Relaxed surfaces of Ac2S3 (Pnma)

Miller indices refer to the conventional cell with roughly a = 7.8 Å, b = 4.3 Å, c = 16.4 Å. A slab's termination, or an adsorbate's site, needn't be the most stable one. Unless it was free, the lattice is the bulk crystal's, which may come from another functional.

A (100) slab (16 Ac and 24 S atoms), relaxed in r2SCAN:
40
Lattice="4.3051 0 0 0 16.4022 0 0 0 31.2636" pbc="T T F"
S 1.076 10.454 8.136
S 3.229 15.273 8.627
S 1.076 3.403 8.87
Ac 1.076 13.186 9.122
Ac 3.229 9.164 9.605
Ac 1.076 0.719 9.864
S 1.076 7.049 10.293
Ac 3.229 4.651 10.36
S 3.229 11.928 10.756
S 3.229 1.73 11.638
S 1.076 14.624 11.849
S 1.076 4.596 12.747
S 3.229 9.229 12.673
Ac 1.076 11.521 12.955
Ac 3.229 15.653 13.597
Ac 1.076 7.41 13.704
Ac 3.229 3.346 14.396
S 1.076 1.091 14.604
S 3.229 12.778 14.576
S 3.229 6.425 15.519
S 1.076 9.977 15.745
S 1.076 3.624 16.688
S 3.229 15.311 16.659
Ac 1.076 13.056 16.868
Ac 3.229 8.992 17.559
Ac 1.076 0.749 17.667
Ac 3.229 4.881 18.308
S 3.229 11.806 18.517
S 1.076 7.173 18.59
S 3.229 1.778 19.415
S 1.076 14.672 19.625
S 1.076 4.475 20.507
Ac 1.076 11.751 20.903
S 3.229 9.354 20.97
Ac 3.229 15.683 21.4
Ac 1.076 7.238 21.659
Ac 3.229 3.216 22.141
S 3.229 12.999 22.393
S 1.076 1.129 22.637
S 3.229 5.948 23.128

A (111) slab (24 Ac and 36 S atoms), relaxed in r2SCAN:
60
Lattice="8.9254 0 0 2.0765 16.8302 0 0 0 26.4267" pbc="T T F"
S 7.152 8.523 7.683
S 1.73 1.826 8.003
S 8.479 16.064 8.089
Ac 7.926 5.965 8.632
S 2.759 10.809 8.808
S 3.746 14.573 8.87
S 5.114 5.327 9.112
Ac 4.552 8.267 9.23
Ac 9.953 13.853 9.183
Ac 5.751 16.636 9.263
Ac 8.163 1.102 9.578
S 1.762 6.894 9.67
Ac 9.141 9.597 9.702
Ac 2.701 3.717 9.919
S 7.674 12.114 9.991
Ac 4.716 12.34 10.556
S 5.285 2.009 10.678
S 8.57 3.909 10.696
S 7.033 7.538 10.913
S 1.612 1.113 11.384
S 9.608 15.705 11.558
S 5.981 14.931 11.743
S 4.129 9.326 11.952
Ac 6.079 4.873 12.113
S 2.324 12.943 12.099
S 9.353 9.924 12.627
S 3.104 4.377 12.781
Ac 8.262 13.057 12.845
Ac 2.147 7.23 12.877
Ac 3.374 15.604 13.134
Ac 5.551 0.381 13.293
Ac 6.778 8.755 13.549
Ac 0.664 2.928 13.582
S 5.822 11.608 13.645
S 8.498 6.061 13.8
S 6.601 3.042 14.328
Ac 2.846 11.112 14.313
S 4.796 6.659 14.475
S 2.945 1.054 14.684
S 8.242 0.28 14.869
S 7.313 14.872 15.043
S 1.892 8.447 15.514
S 9.281 12.076 15.73
S 3.641 13.976 15.749
Ac 4.209 3.645 15.871
S 1.252 3.871 16.436
Ac 6.225 12.268 16.508
Ac 8.71 6.388 16.724
S 7.164 9.092 16.757
Ac 9.688 14.883 16.848
Ac 7.898 2.133 17.244
Ac 4.373 7.718 17.197
Ac 5.251 16.179 17.163
S 3.812 10.658 17.315
S 5.179 1.412 17.557
S 6.166 5.176 17.619
Ac 9.925 10.021 17.795
S 2.523 16.751 18.338
S 7.195 14.159 18.424
S 1.774 7.462 18.744

A (101) slab (16 Ac and 24 S atoms), relaxed in r2SCAN:
40
Lattice="4.3051 0 0 0 18.1704 0 0 0 30.6624" pbc="T T F"
Ac 1.076 8.999 8.292
S 3.229 6.931 8.55
S 3.229 10.933 8.612
S 3.229 14.371 9.532
Ac 1.076 16.348 10.158
Ac 1.076 5.823 10.545
Ac 1.076 12.36 10.544
S 1.076 3.029 10.682
S 1.076 9.014 11.138
S 3.229 17.967 11.101
S 3.229 5.817 12.52
Ac 3.229 2.506 12.571
S 3.229 11.854 12.63
S 1.076 14.885 12.676
Ac 3.229 8.87 13.196
S 1.076 0.534 13.899
Ac 3.229 16.639 13.92
S 1.076 3.761 14.732
S 1.076 7.654 14.917
Ac 1.076 12.652 14.893
S 3.229 10.517 15.745
Ac 3.229 5.519 15.769
S 3.229 14.409 15.931
Ac 1.076 1.531 16.743
S 3.229 17.637 16.764
Ac 1.076 9.301 17.466
S 3.229 3.285 17.986
S 1.076 6.316 18.033
S 1.076 12.353 18.143
Ac 1.076 15.665 18.091
S 3.229 9.156 19.525
S 1.076 0.204 19.561
S 3.229 15.142 19.981
Ac 3.229 5.811 20.118
Ac 3.229 12.347 20.117
Ac 3.229 1.822 20.504
S 1.076 3.799 21.13
S 1.076 7.238 22.05
S 1.076 11.239 22.112
Ac 3.229 9.171 22.37

A (201) slab (24 Ac and 36 S atoms), relaxed in r2SCAN with the first 28 atoms held:
60
Lattice="4.3051 0 0 0 33.7233 0 0 0 30.2683" pbc="T T F"
S 3.229 18.602 12.729
Ac 3.229 9.121 12.95
S 3.229 29.968 12.984
S 3.229 12.123 13.218
S 1.076 21.6 13.247
S 1.076 3.755 13.482
Ac 1.076 24.602 13.515
S 1.076 15.122 13.737
S 1.076 7.594 14.4
S 3.229 32.903 14.47
Ac 3.229 5.364 14.763
S 1.076 27.526 14.799
Ac 1.076 1.196 15.075
Ac 3.229 20.742 15.116
Ac 3.229 16.572 15.193
Ac 1.076 30.749 15.152
Ac 1.076 12.404 15.506
S 3.229 23.966 15.469
S 1.076 18.588 15.799
S 3.229 10.174 15.868
S 3.229 2.646 16.532
S 3.229 14.013 16.787
Ac 3.229 26.889 16.753
S 3.229 29.891 17.021
S 1.076 5.645 17.05
Ac 1.076 8.647 17.318
S 1.076 21.523 17.284
S 1.076 32.89 17.539
S 3.229 8.205 8.067
Ac 1.076 10.304 8.247
S 3.229 12.096 9.03
S 1.076 3.874 9.395
Ac 1.076 6.659 9.723
S 1.076 30.752 10.167
S 3.229 15.267 10.624
S 1.076 9.663 11.006
Ac 3.229 3.049 11.202
Ac 1.076 13.134 11.217
Ac 3.229 32.305 11.34
Ac 1.076 17.182 11.543
S 1.076 0.814 11.629
S 3.229 6.24 11.675
Ac 1.076 28.291 11.807
S 3.229 26.123 11.852
S 1.076 25.368 18.416
Ac 3.229 23.2 18.462
S 1.076 11.528 18.593
S 3.229 16.954 18.639
Ac 3.229 0.586 18.726
Ac 1.076 19.186 18.928
Ac 3.229 4.634 19.052
Ac 1.076 14.719 19.066
S 3.229 8.105 19.262
S 1.076 2.501 19.644
S 3.229 20.739 20.101
Ac 3.229 11.109 20.545
S 3.229 13.894 20.873
S 1.076 5.672 21.239
Ac 3.229 7.464 22.021
S 1.076 9.563 22.202

A (001) slab (16 Ac and 24 S atoms), relaxed in r2SCAN with the first 20 atoms held:
40
Lattice="7.8185 0 0 0 8.6101 0 0 0 32.2022" pbc="T T F"
Ac 1.177 3.229 13.047
Ac 1.177 7.534 13.047
S 6.706 1.076 13.304
S 6.706 5.381 13.304
S 2.797 1.076 14.315
S 2.797 5.381 14.315
Ac 5.087 3.229 14.573
Ac 5.087 7.534 14.573
S 0.087 3.229 16.101
S 0.087 7.534 16.101
S 4.922 1.076 16.826
S 4.922 5.381 16.826
Ac 1.84 1.076 17.174
Ac 1.84 5.381 17.174
Ac 5.979 3.229 18.647
Ac 5.979 7.534 18.647
S 2.896 3.229 18.995
S 2.896 7.534 18.995
S 7.732 1.076 19.72
S 7.732 5.381 19.72
S 3.492 1.076 7.97
S 6.858 3.298 8.594
S 6.858 7.465 8.594
Ac 1.872 3.119 9.061
Ac 1.872 7.644 9.061
Ac 5.684 1.076 10.125
Ac 5.954 5.381 10.399
S 0.946 1.076 10.819
S 1.101 5.381 10.825
S 3.936 3.27 11.371
S 3.936 7.493 11.371
Ac 2.753 1.076 21.142
S 5.079 3.056 21.536
S 5.079 7.706 21.536
Ac 2.909 5.381 21.643
Ac 6.931 1.076 22.55
Ac 6.837 5.381 22.642
S 1.137 3.158 22.742
S 1.137 7.605 22.742
S 4.463 5.381 24.013

A (001) slab (8 Ac and 12 S atoms), relaxed in r2SCAN:
20
Lattice="4.3051 0 0 0 7.8185 0 0 0 31.1914" pbc="T T F"
S 3.229 3.26 7.701
Ac 1.076 5.05 8.393
S 1.076 7.769 9.678
Ac 3.229 1.813 10.525
S 3.229 4.923 10.522
Ac 1.076 5.986 12.329
S 1.076 2.823 12.449
S 3.229 7.727 13.305
Ac 3.229 2.637 14.728
S 1.076 4.926 15.119
S 1.076 1.017 16.072
Ac 3.229 6.546 16.463
S 3.229 3.818 17.887
S 1.076 6.732 18.743
Ac 1.076 2.077 18.862
S 3.229 1.014 20.669
Ac 3.229 5.723 20.667
S 1.076 3.86 21.514
Ac 1.076 1.141 22.798
S 3.229 7.169 23.491

A (100) slab (24 Ac and 36 S atoms), relaxed in r2SCAN with the first 22 atoms held:
60
Lattice="4.3051 0 0 0 16.4022 0 0 0 39.0822" pbc="T T F"
S 3.229 6.392 15.545
S 1.076 10.01 15.719
S 3.229 15.318 16.645
S 1.076 3.595 16.745
Ac 1.076 13.064 16.809
Ac 3.229 8.938 17.472
Ac 1.076 0.737 17.701
Ac 3.229 4.863 18.364
S 3.229 11.796 18.428
S 1.076 7.117 18.528
S 3.229 1.809 19.454
S 1.076 14.593 19.628
S 3.229 9.286 20.554
S 1.076 4.606 20.654
Ac 1.076 11.539 20.718
Ac 3.229 15.666 21.381
Ac 1.076 7.464 21.61
Ac 3.229 3.338 22.273
S 3.229 12.807 22.338
S 1.076 1.085 22.437
S 3.229 6.392 23.364
S 1.076 10.01 23.537
S 1.076 10.439 8.132
S 3.229 15.267 8.611
S 1.076 3.402 8.88
Ac 1.076 13.179 9.105
Ac 3.229 9.148 9.604
Ac 1.076 0.713 9.857
S 1.076 7.04 10.31
Ac 3.229 4.635 10.38
S 3.229 11.918 10.738
S 3.229 1.726 11.637
S 1.076 14.632 11.831
S 3.229 9.219 12.674
S 1.076 4.585 12.771
Ac 1.076 11.52 12.932
Ac 3.229 15.672 13.581
Ac 1.076 7.4 13.706
Ac 3.229 3.348 14.436
S 3.229 12.795 14.534
S 1.076 1.096 14.621
S 1.076 3.608 24.548
S 3.229 15.306 24.461
Ac 1.076 13.054 24.646
Ac 3.229 9.002 25.376
Ac 1.076 0.73 25.501
Ac 3.229 4.882 26.15
S 3.229 11.817 26.311
S 1.076 7.184 26.408
S 3.229 1.77 27.251
S 1.076 14.676 27.445
S 1.076 4.485 28.345
Ac 1.076 11.767 28.703
S 3.229 9.362 28.772
Ac 3.229 15.689 29.225
Ac 1.076 7.254 29.478
Ac 3.229 3.223 29.977
S 3.229 13 30.202
S 1.076 1.136 30.471
S 3.229 5.963 30.95
